Relaxed structures: amorphous Mg45Al40.5Si14.5 oxide

A learned potential made each cell by melting and quenching, and set its density. DFT then relaxed only the atoms.

A cell of the glass (Al14Mg15O46Si5), relaxed in r2SCAN:
80
Lattice="9.8564 0 0 0 9.8564 0 0 0 9.8564" pbc="T T T"
Al 5.201 3.754 0.038
O 5.151 7.73 0.172
O 1.463 4.844 0.255
O 0.227 2.195 0.497
Si 8.967 0.99 0.573
O 4.4 5.2 0.648
Al 7.667 5.602 0.659
Mg 1.608 9.281 0.733
O 9.101 6.847 0.874
Al 4.605 0.69 1.18
O 4.915 2.512 1.285
Si 5.072 6.597 1.284
Mg 0.288 3.83 1.695
O 3.069 0.162 1.792
O 6.544 6.308 1.765
Mg 2.72 5.314 1.866
O 8.269 4.362 1.995
O 5.928 9.824 1.971
O 8.594 0.59 2.112
Si 0.052 7.062 2.294
O 1.146 8.237 2.335
O 4.05 6.781 2.571
O 0.895 5.694 2.708
Al 4.814 3.077 2.973
Mg 3.082 8.485 2.97
O 3.253 3.854 3.099
Al 6.944 0.627 3.17
O 0.568 2.867 3.326
Si 7.615 3.874 3.428
O 8.776 7.162 3.414
O 6.012 4.285 3.486
O 7.667 2.259 3.687
Mg 9.483 1.265 3.761
O 5.194 1.67 3.927
Al 2.02 3.177 4.147
Mg 0.077 5.639 4.535
Mg 5.039 5.909 4.453
O 7.518 9.458 4.599
O 8.396 4.461 4.732
O 3.853 9.044 4.652
Al 7.824 7.661 4.786
Al 4.042 0.878 4.937
O 2.496 1.689 4.881
O 1.581 4.438 5.374
O 3.087 6.598 5.357
O 6.398 6.922 5.471
O 9.526 1.225 5.792
O 4.268 4.437 5.809
O 9.141 6.901 5.852
Mg 8.852 3.05 5.996
Si 2.861 5.176 6.139
Al 3.33 8.193 6.079
Mg 7.75 0.515 6.447
Mg 1.486 1.031 6.417
Mg 5.368 3.007 6.531
O 4.54 1.186 6.58
O 1.877 8.996 6.611
O 7.193 2.454 6.924
Mg 0.14 8.295 6.85
Mg 6.401 7.521 7.409
O 4.485 8.04 7.394
Mg 8.849 5.76 7.468
O 8.097 8.777 7.607
O 2.43 5.378 7.668
O 9.203 3.841 7.883
O 2.106 1.921 7.996
Al 3.794 1.581 8.122
O 0.258 7.006 8.34
O 4.697 3.05 8.421
Al 7.749 2.95 8.552
O 7.568 6.536 8.831
Mg 1.082 3.278 8.864
Al 1.704 6.246 9.006
Al 3.984 8.427 9.009
Al 8.772 7.921 9.181
O 4.189 0.324 9.29
O 7.772 1.47 9.456
O 6.913 4.144 9.588
O 2.476 7.733 9.586
O 9.619 9.435 9.806

A cell of the glass (Al14Mg16O47Si5), relaxed in r2SCAN:
82
Lattice="9.9326 0 0 0 9.9326 0 0 0 9.9326" pbc="T T T"
O 4.359 0.837 0.345
Al 0.373 9.016 0.301
O 1.177 5.374 0.356
Mg 4.765 5.383 0.399
O 8.604 9.289 0.378
O 8.415 6.246 0.602
O 5.52 3.682 0.718
Mg 2.28 1.407 0.756
O 5.799 8.633 0.915
O 9.111 3.233 1.056
Si 0.003 6.028 1.28
Mg 7.555 7.925 1.283
O 3.658 6.547 1.537
O 0.96 0.149 1.589
O 6.966 1.259 1.567
O 0.546 7.543 1.573
Mg 7.061 3.19 1.785
O 1.844 2.85 2.237
Al 5.924 9.892 2.166
Mg 8.839 0.449 2.427
Al 0.14 3.357 2.584
O 9.848 5.169 2.655
O 7.299 8.997 2.925
Mg 1.327 8.723 3.027
Si 3.72 6.346 3.144
O 4.692 0.014 3.371
O 3.49 4.755 3.404
O 8.977 2.229 3.544
Si 2.586 3.428 3.603
O 6.962 3.861 3.639
O 5.132 6.774 3.807
O 2.53 7.219 3.928
O 2.196 0.151 4.12
O 9.573 9.1 4.081
O 3.609 2.349 4.252
Si 3.651 0.725 4.409
O 1.242 3.796 4.424
Al 7.998 8.359 4.393
O 8.068 6.649 4.495
Si 7.909 2.96 4.623
Mg 9.643 5.547 4.62
Mg 6.445 5.51 4.692
Mg 4.988 8.336 5.109
Mg 0.72 0.103 5.372
O 8.725 4.014 5.57
O 7.066 2.065 5.671
Al 2.325 7.104 5.726
O 6.834 8.808 5.712
O 4.246 0.214 5.833
O 0.944 6.085 6.097
Mg 0.602 3.561 6.3
O 0.686 1.657 6.427
O 3.949 7.058 6.382
O 5.76 5.004 6.502
O 1.69 8.6 6.482
Mg 5.811 0.948 6.703
Mg 6.814 3.509 7.187
O 9.126 9.405 7.157
Mg 0.052 7.432 7.283
Al 7.531 8.674 7.322
Al 4.721 5.951 7.532
Al 9.886 0.947 7.79
O 8.136 7.114 7.787
Al 2.131 9.008 8.12
O 5.657 2.243 8.185
O 0.675 3.756 8.284
O 6.304 9.537 8.29
O 8.667 1.808 8.644
O 7.888 4.352 8.591
O 3.354 5.465 8.697
O 1.257 0.405 8.926
Al 7.525 5.977 8.917
O 3.54 8.452 8.944
O 5.805 6.319 8.967
O 1.018 7.857 8.975
Al 9.157 3.373 9.23
Al 2.07 4.299 9.15
Al 4.947 9.271 9.493
Mg 7.401 0.761 9.622
Al 4.718 2.484 9.634
O 3.003 2.939 9.62
Mg 2.502 6.942 9.929

A cell of the glass (Al14Mg15O46Si5), relaxed in r2SCAN:
80
Lattice="9.8564 0 0 0 9.8564 0 0 0 9.8564" pbc="T T T"
O 4.94 1.431 0.068
O 7.978 7.227 0.067
O 1.739 0.575 0.204
O 5.113 6.369 0.508
O 6.132 9.004 0.822
Si 6.039 2.379 0.917
Mg 8.728 3.984 0.854
Mg 3.265 7.216 0.923
Al 6.541 7.275 1.045
O 9.579 2.275 1.236
Al 3.651 4.277 1.228
Al 1.404 1.764 1.46
Mg 1.008 8.988 1.478
O 5.256 3.607 1.682
O 2.679 2.9 1.818
O 8.906 9.397 1.75
O 6.899 1.603 1.987
O 2.993 5.512 2.238
Al 8.588 1.219 2.28
O 2.227 7.892 2.54
O 8.162 4.422 2.687
O 6.983 7.323 2.794
O 1.168 0.753 2.896
Al 1.775 6.281 3.345
Mg 6.367 4.148 3.429
O 9.849 6.638 3.492
Mg 8.757 8.304 3.501
Mg 2.877 3.596 3.685
Al 9.373 4.964 3.812
O 8.733 1.405 4.027
O 1.24 4.508 4.029
Mg 3.043 8.581 4.094
Si 6.355 7.613 4.257
O 4.751 7.726 4.261
O 4.534 4.434 4.549
Al 0.582 0.778 4.583
O 2.627 6.667 4.934
O 7.165 8.802 4.944
O 6.611 2.946 4.963
O 2.362 0.209 5.065
O 6.437 6.198 5.11
Al 4.517 6.118 5.202
O 9.832 9.047 5.27
Al 8.352 2.608 5.361
O 8.9 4.37 5.438
O 3.057 2.678 5.614
O 4.861 1.025 5.718
Al 4.986 2.966 5.676
O 0.324 2.032 5.835
Mg 1.181 3.789 6.05
Si 3.263 1.071 6.054
Mg 6.6 0.292 6.368
Mg 7.895 5.798 6.456
Al 2.438 6.697 6.704
Si 0.067 8.52 6.814
O 4.164 6.375 6.939
O 7.87 2.118 7.089
O 9.158 7.143 7.126
O 1.708 8.259 7.173
O 1.551 5.346 7.274
O 5.068 3.097 7.47
O 2.956 0.734 7.609
Mg 9.825 1.665 7.752
O 6.893 4.99 7.841
Al 6.782 3.27 7.942
O 9.478 9.596 7.983
O 1.418 2.874 8.197
O 6.351 9.705 8.271
Mg 5.099 5.57 8.506
Mg 3.429 2.427 8.575
Al 1.567 4.473 8.806
Al 2.239 9.237 8.806
Mg 9.675 6.745 9.172
O 3.315 4.409 9.363
O 3.902 8.82 9.354
Si 5.277 9.663 9.486
Mg 8.011 9.154 9.61
O 7.068 3.038 9.688
O 1.487 7.806 9.73
O 0.256 4.977 9.791

A cell of the glass (Al14Mg16O47Si5), relaxed in r2SCAN:
82
Lattice="9.9326 0 0 0 9.9326 0 0 0 9.9326" pbc="T T T"
O 2.504 0.757 0.035
Al 1.264 9.24 0.242
O 1.626 5.728 0.313
Al 3.835 9.601 0.346
O 6.739 6.916 0.502
O 7.256 1.919 0.811
Mg 7.279 3.825 0.795
O 8.902 4.994 0.803
Al 8.522 6.738 0.78
O 4.26 5.734 0.967
O 2.792 8.289 1.039
Mg 8.963 0.663 1.12
Mg 1.8 2.249 1.144
O 5.095 0.283 1.292
Al 2.734 6.569 1.332
Si 5.687 6.236 1.623
Si 6.422 1.018 1.832
O 9.864 2.222 1.832
O 0.663 9.521 1.91
O 6.552 5.034 2.268
O 7.526 9.858 2.304
O 8.731 7.068 2.5
O 5.396 7.452 2.652
O 2.718 1.858 2.806
Mg 0.548 7.856 2.819
O 5.834 1.861 3.11
O 2.251 6.578 3.095
Mg 7.198 8.203 3.119
Si 9.726 2.834 3.298
O 0.87 4.036 3.263
Mg 8.316 5.329 3.349
Mg 1.548 0.354 3.528
Al 4.178 1.397 3.579
O 8.298 3.428 3.784
Mg 3.933 7.736 3.991
Al 1.513 5.332 4.162
O 3.611 9.704 4.188
O 0.118 1.587 4.39
O 0.673 8.625 4.592
Mg 6.635 2.754 4.832
O 9.868 5.915 4.867
O 7.675 7.667 4.937
O 4.512 1.964 5.247
O 4.932 6.657 5.255
Al 9.381 7.58 5.391
O 2.309 4.763 5.616
O 7.809 1.473 5.911
Al 4.037 0.206 5.978
Si 9.448 1.608 5.968
Al 6.239 7.546 5.958
O 5.731 9.313 6.118
Mg 2.963 2.848 6.181
Mg 1.407 9.107 6.448
O 6.643 4.036 6.45
Mg 0.381 4.793 6.536
Mg 4.002 5.499 6.453
O 3.282 8.457 6.471
O 0.281 2.867 6.62
O 2.563 0.995 6.712
O 9.876 0.363 6.875
O 9.774 7.771 7.032
Al 6.789 0.494 7.059
O 6.708 6.7 7.445
O 3.989 3.828 7.61
Al 7.415 5.089 7.727
O 5.663 1.536 7.798
Al 5.645 3.238 7.767
Si 3.234 7.972 8.028
O 9.191 5.026 8.106
O 3.37 6.383 8.074
O 7.553 9.335 8.175
Mg 1.295 1.528 8.279
Al 9.272 8.945 8.293
O 1.832 8.596 8.535
Mg 6.333 8 8.865
O 4.472 8.67 8.884
O 6.505 4.218 8.988
Mg 3.12 4.759 9.159
O 1.443 3.353 9.349
O 0.01 0.366 9.366
Al 0.292 4.719 9.602
O 9.409 7.885 9.799

A cell of the glass (Al14Mg15O46Si5), relaxed in r2SCAN:
80
Lattice="9.8564 0 0 0 9.8564 0 0 0 9.8564" pbc="T T T"
O 6.586 3.004 0.215
O 2.944 1.226 0.443
Mg 4.927 1.839 0.464
O 0.809 8.143 0.478
Al 2.404 2.907 0.643
Mg 3.85 7.989 0.632
O 3.984 3.734 0.726
O 4.646 6.228 0.718
Al 6.372 6.62 1.115
O 5.924 8.56 1.067
O 8.14 6.874 1.493
Mg 7.233 3.583 2.038
O 1.472 2.635 2.085
Al 4.373 4.939 2.066
Si 1.163 8.264 2.077
O 9.026 4.331 2.183
O 2.796 8.561 2.207
O 5.453 1.134 2.303
Mg 2.387 0.805 2.443
O 6.171 5.326 2.417
Si 6.24 9.518 2.438
O 0.576 9.712 2.624
O 7.767 0.009 2.727
Al 9.049 6.02 2.762
O 0.599 7.036 2.929
O 3.268 5.914 3.042
Al 0.239 3.301 3.144
O 4.034 3.523 3.331
O 5.664 8.696 3.705
Al 9.138 0.372 3.779
Al 5.053 2.126 3.881
O 6.561 3.331 3.914
Mg 4.094 7.49 3.976
O 3.498 1.045 4.122
O 9.158 2.12 4.073
Al 2.804 4.589 4.099
O 1.067 4.444 4.17
O 8.307 5.856 4.344
Al 6.64 5.189 4.368
O 5.222 6.126 4.913
O 1.383 0.042 5.236
Mg 6.604 9.319 5.391
O 8.643 9.472 5.358
Si 2.945 0.316 5.467
O 5.768 1.425 5.492
Mg 0.189 5.643 5.537
Mg 7.539 2.758 5.566
O 3.215 4.582 5.775
O 3.667 8.684 5.758
O 6.738 4.712 6.205
Al 4.869 4.956 6.314
Al 0.272 9.022 6.3
O 0.588 7.3 6.506
O 3.209 1.327 6.767
O 0.495 4.189 6.905
Mg 2.539 3.329 7.065
O 6.079 8.406 7.105
Al 5.289 1.866 7.221
Al 4.377 7.88 7.227
Mg 6.844 6.537 7.41
O 7.12 2.23 7.495
O 4.632 3.501 7.575
O 4.764 6.181 7.599
O 0.86 9.582 7.93
Mg 1.28 7.549 8.372
Mg 2.796 0.34 8.514
Si 0.311 4.219 8.493
O 5.122 0.783 8.628
O 3.285 8.253 8.589
O 8.309 8.067 8.704
Mg 6.692 9.34 8.822
Si 7.671 2.351 9.023
O 1.732 3.539 8.993
O 8.983 3.297 9.065
Mg 5.093 4.788 9.133
O 0.15 5.749 9.067
O 6.962 5.898 9.341
Mg 9.488 9.501 9.443
O 8.009 0.853 9.523
Al 8.596 6.644 9.655

A cell of the glass (Al14Mg16O47Si5), relaxed in r2SCAN:
82
Lattice="9.9326 0 0 0 9.9326 0 0 0 9.9326" pbc="T T T"
Al 4.995 4.581 0.104
O 8.887 6.211 0.185
O 4.202 8.836 0.174
Mg 2.419 7.784 0.445
Mg 7.734 9.596 0.644
Al 5.464 7.699 0.744
Al 3.478 0.435 0.751
Al 2.225 4.43 0.787
O 8.415 3.698 1.282
O 2.248 6.073 1.381
O 2.094 9.608 1.485
O 9.318 8.94 1.558
O 7.289 1.328 1.744
O 5.374 4.023 1.703
Mg 9.038 7.076 2.04
O 4.348 1.014 2.113
O 2.497 3.361 2.128
O 6.443 8.872 2.12
O 4.779 6.96 2.29
Al 0.576 9.882 2.314
Al 8.508 2.394 2.466
Mg 7.024 4.596 2.493
O 0.185 1.685 2.63
Al 5.889 0.502 2.862
O 7.441 6.383 2.911
Mg 4.31 2.889 3.015
Mg 3.314 5.927 3.112
Al 6.08 7.534 3.288
Al 1.493 2.731 3.395
Mg 3.185 9.879 3.595
O 7.879 3.3 3.793
O 1.182 9.344 3.877
O 9.734 7.1 4.005
O 5.758 1.806 4.07
O 5.01 9.258 4.154
O 2.545 1.681 4.323
O 0.815 4.029 4.289
O 3.947 4.393 4.383
O 2.535 7.19 4.402
Si 1.077 7.879 4.563
Mg 8.106 6.384 4.925
O 6.321 7.204 5.007
Al 6.87 2.662 5.05
Al 5.603 8.632 5.692
Si 0.409 4.426 5.802
Si 4.379 4.247 5.926
O 8.79 4.837 5.894
O 5.981 3.887 5.971
Mg 2.001 1.745 6.187
O 1.054 8.148 6.179
Mg 2.787 6.921 6.417
O 7.65 1.883 6.453
O 1.418 5.461 6.552
O 6.932 9.326 6.576
O 0.711 3.082 6.74
O 3.549 3.048 6.841
O 4.143 5.537 6.857
O 4.377 8.2 6.868
Mg 7.423 4.401 7.301
O 0.843 0.535 7.36
Si 6.873 0.749 7.408
Si 0.779 8.86 7.645
O 5.292 1.062 7.661
Mg 9.335 1.958 7.698
O 7.287 6.267 7.665
Mg 5.427 6.706 7.79
Mg 2.037 4.218 7.946
Mg 3.883 9.468 8.232
O 9.351 8.345 8.277
Al 4.364 2.483 8.399
O 2.095 8.357 8.483
O 8.497 3.513 8.629
O 7.728 0.886 8.809
Al 8.138 7.219 8.835
O 5.796 3.418 8.932
O 3.324 1.284 9.187
O 3.425 4.004 9.439
O 0.934 4.182 9.613
O 6.871 8.131 9.639
O 5.062 6.259 9.659
Mg 7.252 2.536 9.896
Al 9.209 4.52 9.853
